Relaxed surfaces of CaSc4Rh5 (P4/mmm)

Miller indices refer to the conventional cell with roughly a = 3.2 Å, c = 16.5 Å. A slab's termination, or an adsorbate's site, needn't be the most stable one. Unless it was free, the lattice is the bulk crystal's, which may come from another functional.

A (001) slab (2 Ca, 10 Rh and 8 Sc atoms), relaxed in RPBE:
20
Lattice="4.6399 0 0 0 4.6399 0 0 0 31.7366" pbc="T T F"
Ca 0 0 7.697
Rh 2.32 0 9.537
Rh 0 2.32 9.537
Sc 2.32 2.32 10.859
Sc 0 0 11.021
Rh 2.32 0 12.669
Rh 0 2.32 12.669
Sc 2.32 2.32 14.2
Sc 0 0 14.267
Rh 2.32 0 15.868
Rh 0 2.32 15.868
Sc 0 0 17.537
Sc 2.32 2.32 17.469
Rh 2.32 0 19.067
Rh 0 2.32 19.067
Sc 2.32 2.32 20.716
Sc 0 0 20.878
Rh 2.32 0 22.199
Rh 0 2.32 22.199
Ca 2.32 2.32 24.039

A (001) slab with O added as an adsorbate (4 Ca, 1 O, 20 Rh and 16 Sc atoms), relaxed in RPBE with the first 22 atoms held:
41
Lattice="4.6399 4.6399 0 -4.6399 4.6399 0 0 0 31.7366" pbc="T T F"
Ca 0 0 6.447
Ca 0 4.64 6.447
Rh 0 2.32 8.287
Rh -2.32 4.64 8.287
Rh 2.32 4.64 8.287
Rh 0 6.96 8.287
Sc -2.32 2.32 9.609
Sc 2.32 2.32 9.609
Sc 0 0 9.771
Sc 0 4.64 9.771
Rh 0 2.32 11.419
Rh -2.32 4.64 11.419
Rh 2.32 4.64 11.419
Rh 0 6.96 11.419
Sc 0 0 13.017
Sc -2.32 2.32 12.95
Sc 2.32 2.32 12.95
Sc 0 4.64 13.017
Rh 0 2.32 14.618
Rh -2.32 4.64 14.618
Rh 2.32 4.64 14.618
Rh 0 6.96 14.618
Sc -2.318 2.32 16.23
Sc 2.318 2.32 16.23
Sc 0 0.002 16.282
Sc 0 4.637 16.282
Rh 0 2.32 17.833
Rh -2.32 4.64 17.803
Rh 2.32 4.64 17.803
Rh 0 6.96 17.809
Sc -2.316 6.96 19.49
Sc 2.316 6.96 19.49
Sc 0 0 19.608
Sc 0 4.64 19.607
Rh 0 2.32 20.901
Rh -2.32 4.64 20.897
Rh 2.32 4.64 20.897
Rh 0 6.96 20.931
Ca -2.116 2.319 22.938
Ca 2.116 2.319 22.938
O 0 2.32 23.042

A (001) slab with O added as an adsorbate (4 Ca, 1 O, 20 Rh and 16 Sc atoms), relaxed in RPBE with the first 22 atoms held:
41
Lattice="4.6399 4.6399 0 -4.6399 4.6399 0 0 0 31.7366" pbc="T T F"
Ca 0 0 6.447
Ca 0 4.64 6.447
Rh 0 2.32 8.287
Rh -2.32 4.64 8.287
Rh 2.32 4.64 8.287
Rh 0 6.96 8.287
Sc -2.32 2.32 9.609
Sc 2.32 2.32 9.609
Sc 0 0 9.771
Sc 0 4.64 9.771
Rh 0 2.32 11.419
Rh -2.32 4.64 11.419
Rh 2.32 4.64 11.419
Rh 0 6.96 11.419
Sc 0 0 13.017
Sc -2.32 2.32 12.95
Sc 2.32 2.32 12.95
Sc 0 4.64 13.017
Rh 0 2.32 14.618
Rh -2.32 4.64 14.618
Rh 2.32 4.64 14.618
Rh 0 6.96 14.618
Sc -2.317 2.317 16.249
Sc -2.316 6.956 16.22
Sc -0.001 0.001 16.328
Sc -0.002 4.642 16.255
Rh 0.005 2.305 17.835
Rh -2.342 4.626 17.833
Rh 2.335 4.634 17.835
Rh 0.014 6.982 17.833
Sc -0.002 4.641 19.475
Sc -2.293 6.933 19.459
Sc -2.307 2.307 19.561
Sc -0.058 0.058 19.879
Rh -2.218 4.659 20.968
Rh -0.019 6.858 20.968
O -1.295 1.295 21.05
Rh 0.293 2.583 21.088
Rh 2.057 4.347 21.088
Ca -2.28 2.28 22.777
Ca -2.1 6.74 22.932

A (001) slab with H2O added as an adsorbate (4 Ca, 2 H, 1 O, 20 Rh and 16 Sc atoms), relaxed in r2SCAN with the first 22 atoms held:
43
Lattice="4.5662 4.5662 0 -4.5662 4.5662 0 0 0 31.4602" pbc="T T F"
Ca 0 0 6.431
Ca 0 4.566 6.431
Rh 0 2.283 8.241
Rh -2.283 4.566 8.241
Rh 2.283 4.566 8.241
Rh 0 6.849 8.241
Sc -2.283 2.283 9.541
Sc 2.283 2.283 9.541
Sc 0 0 9.703
Sc 0 4.566 9.703
Rh 0 2.283 11.322
Rh -2.283 4.566 11.322
Rh 2.283 4.566 11.322
Rh 0 6.849 11.322
Sc -2.283 2.283 12.835
Sc 2.283 2.283 12.835
Sc 0 0 12.9
Sc 0 4.566 12.9
Rh 0 2.283 14.48
Rh -2.283 4.566 14.48
Rh 2.283 4.566 14.48
Rh 0 6.849 14.48
Sc 0 0 16.129
Sc -2.283 2.283 16.07
Sc 2.283 2.283 16.07
Sc 0 4.564 16.129
Rh 0 2.281 17.647
Rh -2.284 4.566 17.651
Rh 2.283 4.566 17.65
Rh 0 6.848 17.652
Sc -2.271 6.844 19.283
Sc 2.27 6.844 19.283
Sc -0.001 4.592 19.422
Sc 0 9.118 19.426
Rh 0 2.302 20.676
Rh -2.284 4.536 20.751
Rh 2.283 4.536 20.751
Rh 0 6.864 20.776
H 0.001 0.751 22.647
Ca -2.339 6.766 22.596
Ca 2.339 6.766 22.596
O 0 1.158 23.568
H 0.001 0.37 24.139

A (001) slab with H2O added as an adsorbate (4 Ca, 2 H, 1 O, 20 Rh and 16 Sc atoms), relaxed in r2SCAN with the first 22 atoms held:
43
Lattice="4.5662 4.5662 0 -4.5662 4.5662 0 0 0 31.4602" pbc="T T F"
Ca 0 0 6.431
Ca 0 4.566 6.431
Rh 0 2.283 8.241
Rh -2.283 4.566 8.241
Rh 2.283 4.566 8.241
Rh 0 6.849 8.241
Sc -2.283 2.283 9.541
Sc 2.283 2.283 9.541
Sc 0 0 9.703
Sc 0 4.566 9.703
Rh 0 2.283 11.322
Rh -2.283 4.566 11.322
Rh 2.283 4.566 11.322
Rh 0 6.849 11.322
Sc -2.283 2.283 12.835
Sc 2.283 2.283 12.835
Sc 0 0 12.9
Sc 0 4.566 12.9
Rh 0 2.283 14.48
Rh -2.283 4.566 14.48
Rh 2.283 4.566 14.48
Rh 0 6.849 14.48
Sc 0 0 16.132
Sc -2.283 2.283 16.067
Sc 2.284 2.283 16.069
Sc 0 4.567 16.132
Rh -2.283 4.566 17.65
Rh 2.283 4.566 17.65
Rh 0 6.849 17.648
Rh 0.001 2.283 17.65
Sc -2.281 2.283 19.268
Sc 2.281 2.283 19.28
Sc 0.001 0.007 19.433
Sc 0.001 4.559 19.433
Rh -0.008 2.283 20.745
Rh -2.28 4.564 20.737
Rh 2.287 4.569 20.737
Rh 0.007 6.849 20.721
Ca 2.206 6.849 22.534
Ca -2.227 6.849 22.593
H 0.577 1.519 24.646
H 0.577 3.047 24.646
O 1.169 2.283 24.736

A (001) slab with NH3 added as an adsorbate (4 Ca, 3 H, 1 N, 20 Rh and 16 Sc atoms), relaxed in r2SCAN with the first 22 atoms held:
44
Lattice="4.5662 4.5662 0 -4.5662 4.5662 0 0 0 31.4602" pbc="T T F"
Ca 0 0 6.431
Ca 0 4.566 6.431
Rh 0 2.283 8.241
Rh -2.283 4.566 8.241
Rh 2.283 4.566 8.241
Rh 0 6.849 8.241
Sc -2.283 2.283 9.541
Sc 2.283 2.283 9.541
Sc 0 0 9.703
Sc 0 4.566 9.703
Rh 0 2.283 11.322
Rh -2.283 4.566 11.322
Rh 2.283 4.566 11.322
Rh 0 6.849 11.322
Sc -2.283 2.283 12.835
Sc 2.283 2.283 12.835
Sc 0 0 12.9
Sc 0 4.566 12.9
Rh 0 2.283 14.48
Rh -2.283 4.566 14.48
Rh 2.283 4.566 14.48
Rh 0 6.849 14.48
Sc 0 0 16.132
Sc -2.283 2.283 16.068
Sc 2.283 2.282 16.07
Sc 0 4.565 16.131
Rh 0 2.283 17.651
Rh -2.283 4.566 17.651
Rh 2.283 4.564 17.651
Rh -0.001 6.848 17.651
Sc -2.282 2.283 19.269
Sc 2.282 2.282 19.286
Sc -0.001 4.566 19.434
Sc -0.005 9.126 19.433
Rh -0.004 2.274 20.737
Rh -2.291 4.561 20.738
Rh 2.279 4.573 20.734
Rh 0.008 6.844 20.734
Ca -2.235 2.328 22.531
Ca 2.278 2.28 22.597
H -0.652 8.453 24.233
N -1.284 7.809 24.715
H 2.711 3.805 25.34
H -0.703 7.212 25.296

A (001) slab with CO added as an adsorbate (1 C, 4 Ca, 1 O, 20 Rh and 16 Sc atoms), relaxed in RPBE with the first 22 atoms held:
42
Lattice="4.6399 4.6399 0 -4.6399 4.6399 0 0 0 31.7366" pbc="T T F"
Ca 0 0 6.447
Ca 0 4.64 6.447
Rh 0 2.32 8.287
Rh -2.32 4.64 8.287
Rh 2.32 4.64 8.287
Rh 0 6.96 8.287
Sc -2.32 2.32 9.609
Sc 2.32 2.32 9.609
Sc 0 0 9.771
Sc 0 4.64 9.771
Rh 0 2.32 11.419
Rh -2.32 4.64 11.419
Rh 2.32 4.64 11.419
Rh 0 6.96 11.419
Sc 0 0 13.017
Sc -2.32 2.32 12.95
Sc 2.32 2.32 12.95
Sc 0 4.64 13.017
Rh 0 2.32 14.618
Rh -2.32 4.64 14.618
Rh 2.32 4.64 14.618
Rh 0 6.96 14.618
Sc -2.319 2.319 16.242
Sc 2.318 2.322 16.225
Sc -0.002 0.002 16.276
Sc 0.002 4.638 16.286
Rh -2.307 4.639 17.832
Rh 0.001 6.947 17.832
Rh 0.005 2.342 17.867
Rh 2.298 4.635 17.867
Sc -2.333 2.333 19.525
Sc -4.619 4.619 19.55
Sc -2.319 6.959 19.472
Sc 0.003 4.637 19.667
Rh -2.324 4.706 20.957
Rh -0.066 6.964 20.957
Rh -0.139 2.118 21.137
Rh 2.522 4.779 21.137
C -1.057 1.057 22.56
Ca 2.267 2.373 22.821
Ca -2.851 2.851 23.032
O -1.199 1.199 23.798

A (001) slab with CO added as an adsorbate (1 C, 4 Ca, 1 O, 20 Rh and 16 Sc atoms), relaxed in RPBE with the first 22 atoms held:
42
Lattice="4.6399 4.6399 0 -4.6399 4.6399 0 0 0 31.7366" pbc="T T F"
Ca 0 0 6.447
Ca 0 4.64 6.447
Rh 0 2.32 8.287
Rh -2.32 4.64 8.287
Rh 2.32 4.64 8.287
Rh 0 6.96 8.287
Sc -2.32 2.32 9.609
Sc 2.32 2.32 9.609
Sc 0 0 9.771
Sc 0 4.64 9.771
Rh 0 2.32 11.419
Rh -2.32 4.64 11.419
Rh 2.32 4.64 11.419
Rh 0 6.96 11.419
Sc 0 0 13.017
Sc -2.32 2.32 12.95
Sc 2.32 2.32 12.95
Sc 0 4.64 13.017
Rh 0 2.32 14.618
Rh -2.32 4.64 14.618
Rh 2.32 4.64 14.618
Rh 0 6.96 14.618
Sc 2.319 2.322 16.237
Sc 2.319 6.957 16.232
Sc 0.001 4.639 16.277
Sc 4.637 4.641 16.279
Rh -0.004 2.326 17.831
Rh -2.314 4.638 17.833
Rh 2.299 4.645 17.867
Rh 0.007 6.949 17.865
Sc -2.291 6.945 19.507
Sc 2.295 6.943 19.504
Sc -4.603 4.665 19.575
Sc -0.025 4.652 19.612
Rh -0.002 2.374 20.912
Rh -2.292 4.548 20.961
Rh 2.429 4.505 21.054
Rh -0.15 7.262 21.314
C 3.72 4.023 22.528
Ca -2.678 6.496 22.915
Ca 2.508 6.71 22.891
O 3.939 4.589 23.627

A (001) slab with CO added as an adsorbate (1 C, 4 Ca, 1 O, 20 Rh and 16 Sc atoms), relaxed in RPBE with the first 22 atoms held:
42
Lattice="4.6399 4.6399 0 -4.6399 4.6399 0 0 0 31.7366" pbc="T T F"
Ca 0 0 6.447
Ca 0 4.64 6.447
Rh 0 2.32 8.287
Rh -2.32 4.64 8.287
Rh 2.32 4.64 8.287
Rh 0 6.96 8.287
Sc -2.32 2.32 9.609
Sc 2.32 2.32 9.609
Sc 0 0 9.771
Sc 0 4.64 9.771
Rh 0 2.32 11.419
Rh -2.32 4.64 11.419
Rh 2.32 4.64 11.419
Rh 0 6.96 11.419
Sc 0 0 13.017
Sc -2.32 2.32 12.95
Sc 2.32 2.32 12.95
Sc 0 4.64 13.017
Rh 0 2.32 14.618
Rh -2.32 4.64 14.618
Rh 2.32 4.64 14.618
Rh 0 6.96 14.618
Sc -2.319 2.319 16.224
Sc 2.319 2.319 16.224
Sc 0 0.001 16.287
Sc 0 4.636 16.271
Rh -2.324 4.641 17.824
Rh 2.324 4.641 17.824
Rh 0 6.96 17.813
Rh 0 2.316 17.894
Sc -2.307 6.965 19.476
Sc 2.307 6.965 19.476
Sc 0 4.641 19.569
Sc 0 9.265 19.636
Rh 0 6.927 20.925
Rh -2.284 4.639 20.956
Rh 2.284 4.639 20.956
Rh 0 2.242 21.18
C 0 1.597 22.903
Ca -2.031 7.059 22.864
Ca 2.031 7.059 22.864
O 0 1.277 24.069

A (001) slab (4 Ca, 20 Rh and 16 Sc atoms), relaxed in RPBE with the first 22 atoms held:
40
Lattice="4.6399 4.6399 0 -4.6399 4.6399 0 0 0 31.7366" pbc="T T F"
Ca 0 0 6.447
Ca 0 4.64 6.447
Rh 0 2.32 8.287
Rh -2.32 4.64 8.287
Rh 2.32 4.64 8.287
Rh 0 6.96 8.287
Sc -2.32 2.32 9.609
Sc 2.32 2.32 9.609
Sc 0 0 9.771
Sc 0 4.64 9.771
Rh 0 2.32 11.419
Rh -2.32 4.64 11.419
Rh 2.32 4.64 11.419
Rh 0 6.96 11.419
Sc 0 0 13.017
Sc -2.32 2.32 12.95
Sc 2.32 2.32 12.95
Sc 0 4.64 13.017
Rh 0 2.32 14.618
Rh -2.32 4.64 14.618
Rh 2.32 4.64 14.618
Rh 0 6.96 14.618
Sc -2.319 2.319 16.225
Sc -2.319 6.959 16.225
Sc -4.639 4.639 16.294
Sc 0.001 4.639 16.294
Rh 0.001 2.319 17.831
Rh -2.319 4.639 17.83
Rh 2.321 4.639 17.831
Rh 0.001 6.959 17.83
Sc -2.318 2.318 19.48
Sc -2.319 6.959 19.481
Sc -4.639 4.639 19.647
Sc 0.002 4.638 19.645
Rh 0 2.32 20.971
Rh -2.318 4.639 20.97
Rh 2.32 4.64 20.971
Rh 0.001 6.958 20.97
Ca -2.33 2.33 22.817
Ca -2.319 6.959 22.816
